Relaxed structures from a DFT study of CH2NH2 adsorbed on Ru(10-15)

They can include metastable forms and reference structures, such as a clean host or a free molecule. Learned potentials proposed many of the starting structures, and made any amorphous part.

A slab (CH4NRu80), relaxed in rev-vdW-DF2 with the first 40 atoms held:
86
Lattice="12.5651 0 0 -1.1695 10.7792 0 0 0 22.5" pbc="T T F"
Ru 6.883 0.747 6
Ru 6.591 3.442 6
Ru 6.299 6.136 6
Ru 6.006 8.831 6
Ru 0.308 0.034 6.134
Ru 0.016 2.728 6.134
Ru -0.276 5.423 6.134
Ru -0.569 8.118 6.134
Ru 4.544 1.856 6.804
Ru 4.252 4.551 6.804
Ru 3.96 7.246 6.804
Ru 3.667 9.941 6.804
Ru 10.535 1.143 6.937
Ru 10.242 3.838 6.937
Ru 9.95 6.533 6.937
Ru 9.657 9.227 6.937
Ru 2.498 0.271 7.607
Ru 2.205 2.966 7.607
Ru 1.913 5.661 7.607
Ru 1.621 8.355 7.607
Ru 8.196 2.252 7.741
Ru 7.903 4.947 7.741
Ru 7.611 7.642 7.741
Ru 7.318 10.337 7.741
Ru 0.159 1.381 8.411
Ru -0.134 4.075 8.411
Ru -0.426 6.77 8.411
Ru -0.718 9.465 8.411
Ru 6.149 0.667 8.544
Ru 5.857 3.362 8.544
Ru 5.564 6.057 8.544
Ru 5.272 8.752 8.544
Ru 10.385 2.49 9.214
Ru 10.092 5.185 9.214
Ru 9.8 7.88 9.214
Ru 9.508 10.574 9.214
Ru 3.81 1.777 9.348
Ru 3.518 4.471 9.348
Ru 3.225 7.166 9.348
Ru 2.933 9.861 9.348
Ru 8.347 0.908 10.005
Ru 8.059 3.601 10.01
Ru 7.763 6.292 10.007
Ru 7.467 8.991 10.006
Ru 1.766 0.195 10.112
Ru 1.476 2.883 10.114
Ru 1.182 5.585 10.116
Ru 0.891 8.273 10.111
Ru 6.004 2.014 10.793
Ru 5.707 4.709 10.795
Ru 5.418 7.406 10.795
Ru 5.124 10.1 10.794
Ru 11.968 1.3 10.94
Ru 11.677 3.993 10.932
Ru 11.388 6.693 10.948
Ru 11.097 9.382 10.936
Ru 3.927 0.426 11.648
Ru 3.639 3.123 11.644
Ru 3.344 5.814 11.645
Ru 3.053 8.508 11.646
Ru 9.636 2.403 11.741
Ru 9.339 5.105 11.742
Ru 9.05 7.796 11.712
Ru 8.763 10.492 11.72
Ru 1.58 1.539 12.336
Ru 1.295 4.229 12.321
Ru 0.989 6.923 12.336
Ru 0.71 9.62 12.32
Ru 7.553 0.82 12.468
Ru 7.258 3.515 12.471
Ru 6.968 6.211 12.47
Ru 6.672 8.903 12.472
Ru 11.893 2.681 13.09
Ru 11.606 5.321 13.089
Ru 11.319 8.07 13.126
Ru 11.065 10.695 13.129
Ru 5.324 1.941 13.228
Ru 5.035 4.636 13.232
Ru 4.744 7.33 13.23
Ru 4.452 10.027 13.229
H 9.303 8.162 14.795
N 10.254 8.527 14.931
C 10.273 10.01 14.961
H 9.266 10.415 15.131
H 10.975 10.358 15.733
H 10.665 8.09 15.763

A slab (CH4NRu80), relaxed in rev-vdW-DF2 with the first 40 atoms held:
86
Lattice="12.5651 0 0 -1.1695 10.7792 0 0 0 22.5" pbc="T T F"
Ru 6.883 0.747 6
Ru 6.591 3.442 6
Ru 6.299 6.136 6
Ru 6.006 8.831 6
Ru 0.308 0.034 6.134
Ru 0.016 2.728 6.134
Ru -0.276 5.423 6.134
Ru -0.569 8.118 6.134
Ru 4.544 1.856 6.804
Ru 4.252 4.551 6.804
Ru 3.96 7.246 6.804
Ru 3.667 9.941 6.804
Ru 10.535 1.143 6.937
Ru 10.242 3.838 6.937
Ru 9.95 6.533 6.937
Ru 9.657 9.227 6.937
Ru 2.498 0.271 7.607
Ru 2.205 2.966 7.607
Ru 1.913 5.661 7.607
Ru 1.621 8.355 7.607
Ru 8.196 2.252 7.741
Ru 7.903 4.947 7.741
Ru 7.611 7.642 7.741
Ru 7.318 10.337 7.741
Ru 0.159 1.381 8.411
Ru -0.134 4.075 8.411
Ru -0.426 6.77 8.411
Ru -0.718 9.465 8.411
Ru 6.149 0.667 8.544
Ru 5.857 3.362 8.544
Ru 5.564 6.057 8.544
Ru 5.272 8.752 8.544
Ru 10.385 2.49 9.214
Ru 10.092 5.185 9.214
Ru 9.8 7.88 9.214
Ru 9.508 10.574 9.214
Ru 3.81 1.777 9.348
Ru 3.518 4.471 9.348
Ru 3.225 7.166 9.348
Ru 2.933 9.861 9.348
Ru 8.348 0.908 10.008
Ru 8.055 3.601 10.009
Ru 7.757 6.295 10.013
Ru 7.468 8.991 10.014
Ru 1.768 0.191 10.112
Ru 1.474 2.884 10.111
Ru 1.176 5.581 10.108
Ru 0.89 8.278 10.112
Ru 6.002 2.017 10.791
Ru 5.706 4.712 10.795
Ru 5.416 7.408 10.788
Ru 5.123 10.095 10.787
Ru 11.969 1.3 10.934
Ru 11.676 3.992 10.933
Ru 11.383 6.688 10.932
Ru 11.091 9.384 10.933
Ru 3.631 3.128 11.644
Ru 3.328 5.809 11.611
Ru 3.051 8.503 11.646
Ru 3.927 0.421 11.661
Ru 9.631 2.409 11.741
Ru 9.332 5.104 11.745
Ru 9.036 7.795 11.746
Ru 8.751 10.492 11.742
Ru 1.581 1.532 12.325
Ru 1.285 4.228 12.32
Ru 0.993 6.924 12.318
Ru 0.698 9.616 12.326
Ru 7.546 0.821 12.467
Ru 7.262 3.522 12.47
Ru 6.99 6.213 12.461
Ru 6.686 8.918 12.467
Ru 11.889 2.654 13.079
Ru 11.595 5.348 13.079
Ru 11.302 8.04 13.079
Ru 11.011 10.738 13.079
Ru 5.319 1.944 13.22
Ru 4.446 10.037 13.216
Ru 5.021 4.593 13.262
Ru 4.694 7.341 13.297
C 4.466 5.906 14.983
H 4.978 4.966 15.349
H 3.419 5.92 15.303
N 5.169 7.113 15.361
H 6.17 7.012 15.546
H 4.709 7.726 16.035

A slab (CH4NRu80), relaxed in rev-vdW-DF2 with the first 40 atoms held:
86
Lattice="12.5651 0 0 -1.1695 10.7792 0 0 0 22.5" pbc="T T F"
Ru 6.883 0.747 6
Ru 6.591 3.442 6
Ru 6.299 6.136 6
Ru 6.006 8.831 6
Ru 0.308 0.034 6.134
Ru 0.016 2.728 6.134
Ru -0.276 5.423 6.134
Ru -0.569 8.118 6.134
Ru 4.544 1.856 6.804
Ru 4.252 4.551 6.804
Ru 3.96 7.246 6.804
Ru 3.667 9.941 6.804
Ru 10.535 1.143 6.937
Ru 10.242 3.838 6.937
Ru 9.95 6.533 6.937
Ru 9.657 9.227 6.937
Ru 2.498 0.271 7.607
Ru 2.205 2.966 7.607
Ru 1.913 5.661 7.607
Ru 1.621 8.355 7.607
Ru 8.196 2.252 7.741
Ru 7.903 4.947 7.741
Ru 7.611 7.642 7.741
Ru 7.318 10.337 7.741
Ru 0.159 1.381 8.411
Ru -0.134 4.075 8.411
Ru -0.426 6.77 8.411
Ru -0.718 9.465 8.411
Ru 6.149 0.667 8.544
Ru 5.857 3.362 8.544
Ru 5.564 6.057 8.544
Ru 5.272 8.752 8.544
Ru 10.385 2.49 9.214
Ru 10.092 5.185 9.214
Ru 9.8 7.88 9.214
Ru 9.508 10.574 9.214
Ru 3.81 1.777 9.348
Ru 3.518 4.471 9.348
Ru 3.225 7.166 9.348
Ru 2.933 9.861 9.348
Ru 8.348 0.906 10.007
Ru 8.053 3.596 10.009
Ru 7.761 6.298 10.01
Ru 7.471 8.991 10.008
Ru 1.768 0.191 10.116
Ru 1.474 2.89 10.121
Ru 1.179 5.579 10.113
Ru 0.891 8.277 10.116
Ru 6.002 2.016 10.796
Ru 5.71 4.71 10.796
Ru 5.418 7.404 10.794
Ru 5.125 10.101 10.795
Ru 11.965 1.293 10.938
Ru 11.675 3.99 10.93
Ru 11.392 6.679 10.948
Ru 11.095 9.385 10.931
Ru 3.926 0.427 11.646
Ru 3.629 3.122 11.647
Ru 3.342 5.814 11.65
Ru 3.055 8.517 11.642
Ru 9.628 2.405 11.734
Ru 9.332 5.094 11.715
Ru 9.041 7.8 11.731
Ru 8.749 10.489 11.741
Ru 1.569 1.538 12.328
Ru 1.271 4.235 12.332
Ru 1.034 6.937 12.318
Ru 0.703 9.609 12.325
Ru 7.549 0.82 12.472
Ru 7.255 3.518 12.472
Ru 6.968 6.209 12.475
Ru 6.674 8.903 12.47
Ru 11.886 2.644 13.077
Ru 11.323 8.05 13.109
Ru 11.011 10.728 13.08
Ru 5.318 1.94 13.23
Ru 5.032 4.636 13.231
Ru 11.582 5.372 13.16
Ru 4.738 7.333 13.228
Ru 4.445 10.027 13.231
H 9.455 5.664 14.737
N 10.444 5.47 14.935
C 11.346 6.595 14.947
H 10.822 7.581 15.112
H 10.572 4.74 15.638
H -0.392 6.482 15.652

A slab (CH4NRu80), relaxed in rev-vdW-DF2 with the first 40 atoms held:
86
Lattice="12.5651 0 0 -1.1695 10.7792 0 0 0 22.5" pbc="T T F"
Ru 6.883 0.747 6
Ru 6.591 3.442 6
Ru 6.299 6.136 6
Ru 6.006 8.831 6
Ru 0.308 0.034 6.134
Ru 0.016 2.728 6.134
Ru -0.276 5.423 6.134
Ru -0.569 8.118 6.134
Ru 4.544 1.856 6.804
Ru 4.252 4.551 6.804
Ru 3.96 7.246 6.804
Ru 3.667 9.941 6.804
Ru 10.535 1.143 6.937
Ru 10.242 3.838 6.937
Ru 9.95 6.533 6.937
Ru 9.657 9.227 6.937
Ru 2.498 0.271 7.607
Ru 2.205 2.966 7.607
Ru 1.913 5.661 7.607
Ru 1.621 8.355 7.607
Ru 8.196 2.252 7.741
Ru 7.903 4.947 7.741
Ru 7.611 7.642 7.741
Ru 7.318 10.337 7.741
Ru 0.159 1.381 8.411
Ru -0.134 4.075 8.411
Ru -0.426 6.77 8.411
Ru -0.718 9.465 8.411
Ru 6.149 0.667 8.544
Ru 5.857 3.362 8.544
Ru 5.564 6.057 8.544
Ru 5.272 8.752 8.544
Ru 10.385 2.49 9.214
Ru 10.092 5.185 9.214
Ru 9.8 7.88 9.214
Ru 9.508 10.574 9.214
Ru 3.81 1.777 9.348
Ru 3.518 4.471 9.348
Ru 3.225 7.166 9.348
Ru 2.933 9.861 9.348
Ru 8.348 0.904 10.009
Ru 8.053 3.601 10.012
Ru 7.761 6.295 10.012
Ru 7.472 8.99 10.01
Ru 1.765 0.19 10.111
Ru 1.473 2.884 10.112
Ru 1.179 5.583 10.107
Ru 0.89 8.275 10.113
Ru 6.001 2.011 10.797
Ru 5.694 4.707 10.803
Ru 5.417 7.399 10.792
Ru 5.125 10.098 10.791
Ru 11.971 1.297 10.934
Ru 11.67 3.992 10.933
Ru 11.382 6.69 10.935
Ru 11.089 9.382 10.936
Ru 3.922 0.426 11.642
Ru 3.631 3.125 11.623
Ru 3.335 5.814 11.639
Ru 9.629 2.404 11.739
Ru 9.328 5.103 11.744
Ru 9.046 7.798 11.741
Ru 3.045 8.511 11.652
Ru 8.754 10.493 11.742
Ru 1.583 1.536 12.323
Ru 1.271 4.229 12.312
Ru 0.991 6.922 12.324
Ru 0.7 9.617 12.325
Ru 7.547 0.821 12.472
Ru 7.295 3.504 12.459
Ru 6.949 6.198 12.476
Ru 6.667 8.894 12.47
Ru 11.892 2.655 13.082
Ru 11.596 5.346 13.08
Ru 11.304 8.044 13.081
Ru 11.014 10.74 13.081
Ru 4.734 7.348 13.222
Ru 4.447 10.024 13.224
Ru 5.319 1.899 13.255
Ru 5.023 4.647 13.309
H 2.937 3.765 14.778
C 4.981 3.307 15.027
N 3.839 4.184 15.041
H 4.71 2.215 15.201
H 5.755 3.603 15.741
H 3.762 4.862 15.8

A slab (CH4NRu80), relaxed in rev-vdW-DF2 with the first 40 atoms held:
86
Lattice="12.5651 0 0 -1.1695 10.7792 0 0 0 22.5" pbc="T T F"
Ru 6.883 0.747 6
Ru 6.591 3.442 6
Ru 6.299 6.136 6
Ru 6.006 8.831 6
Ru 0.308 0.034 6.134
Ru 0.016 2.728 6.134
Ru -0.276 5.423 6.134
Ru -0.569 8.118 6.134
Ru 4.544 1.856 6.804
Ru 4.252 4.551 6.804
Ru 3.96 7.246 6.804
Ru 3.667 9.941 6.804
Ru 10.535 1.143 6.937
Ru 10.242 3.838 6.937
Ru 9.95 6.533 6.937
Ru 9.657 9.227 6.937
Ru 2.498 0.271 7.607
Ru 2.205 2.966 7.607
Ru 1.913 5.661 7.607
Ru 1.621 8.355 7.607
Ru 8.196 2.252 7.741
Ru 7.903 4.947 7.741
Ru 7.611 7.642 7.741
Ru 7.318 10.337 7.741
Ru 0.159 1.381 8.411
Ru -0.134 4.075 8.411
Ru -0.426 6.77 8.411
Ru -0.718 9.465 8.411
Ru 6.149 0.667 8.544
Ru 5.857 3.362 8.544
Ru 5.564 6.057 8.544
Ru 5.272 8.752 8.544
Ru 10.385 2.49 9.214
Ru 10.092 5.185 9.214
Ru 9.8 7.88 9.214
Ru 9.508 10.574 9.214
Ru 3.81 1.777 9.348
Ru 3.518 4.471 9.348
Ru 3.225 7.166 9.348
Ru 2.933 9.861 9.348
Ru 8.351 0.906 10.007
Ru 8.054 3.599 10.013
Ru 7.765 6.295 10.015
Ru 7.47 8.993 10.012
Ru 1.769 0.191 10.115
Ru 1.475 2.885 10.114
Ru 1.184 5.58 10.114
Ru 0.888 8.277 10.113
Ru 5.996 2.018 10.792
Ru 5.715 4.713 10.774
Ru 5.414 7.403 10.763
Ru 5.122 10.093 10.792
Ru 11.967 1.298 10.935
Ru 11.677 3.994 10.934
Ru 11.379 6.688 10.936
Ru 11.091 9.385 10.934
Ru 3.637 3.123 11.643
Ru 3.349 5.831 11.633
Ru 3.051 8.504 11.643
Ru 3.924 0.431 11.655
Ru 9.623 2.41 11.748
Ru 9.327 5.102 11.748
Ru 9.033 7.797 11.749
Ru 8.747 10.491 11.745
Ru 1.577 1.533 12.327
Ru 1.287 4.23 12.324
Ru 0.992 6.92 12.32
Ru 0.696 9.62 12.326
Ru 7.552 0.818 12.466
Ru 7.251 3.511 12.472
Ru 6.981 6.209 12.456
Ru 6.652 8.894 12.476
Ru 11.889 2.655 13.078
Ru 11.596 5.349 13.082
Ru 11.301 8.042 13.079
Ru 11.008 10.738 13.08
Ru 5.331 1.918 13.228
Ru 4.446 10.045 13.228
Ru 4.979 4.633 13.261
Ru 4.722 7.331 13.297
N 5.257 5.207 15.313
C 4.944 6.659 15.282
H 6.226 5.022 15.585
H 3.946 6.825 15.719
H 5.702 7.242 15.825
H 4.642 4.673 15.935
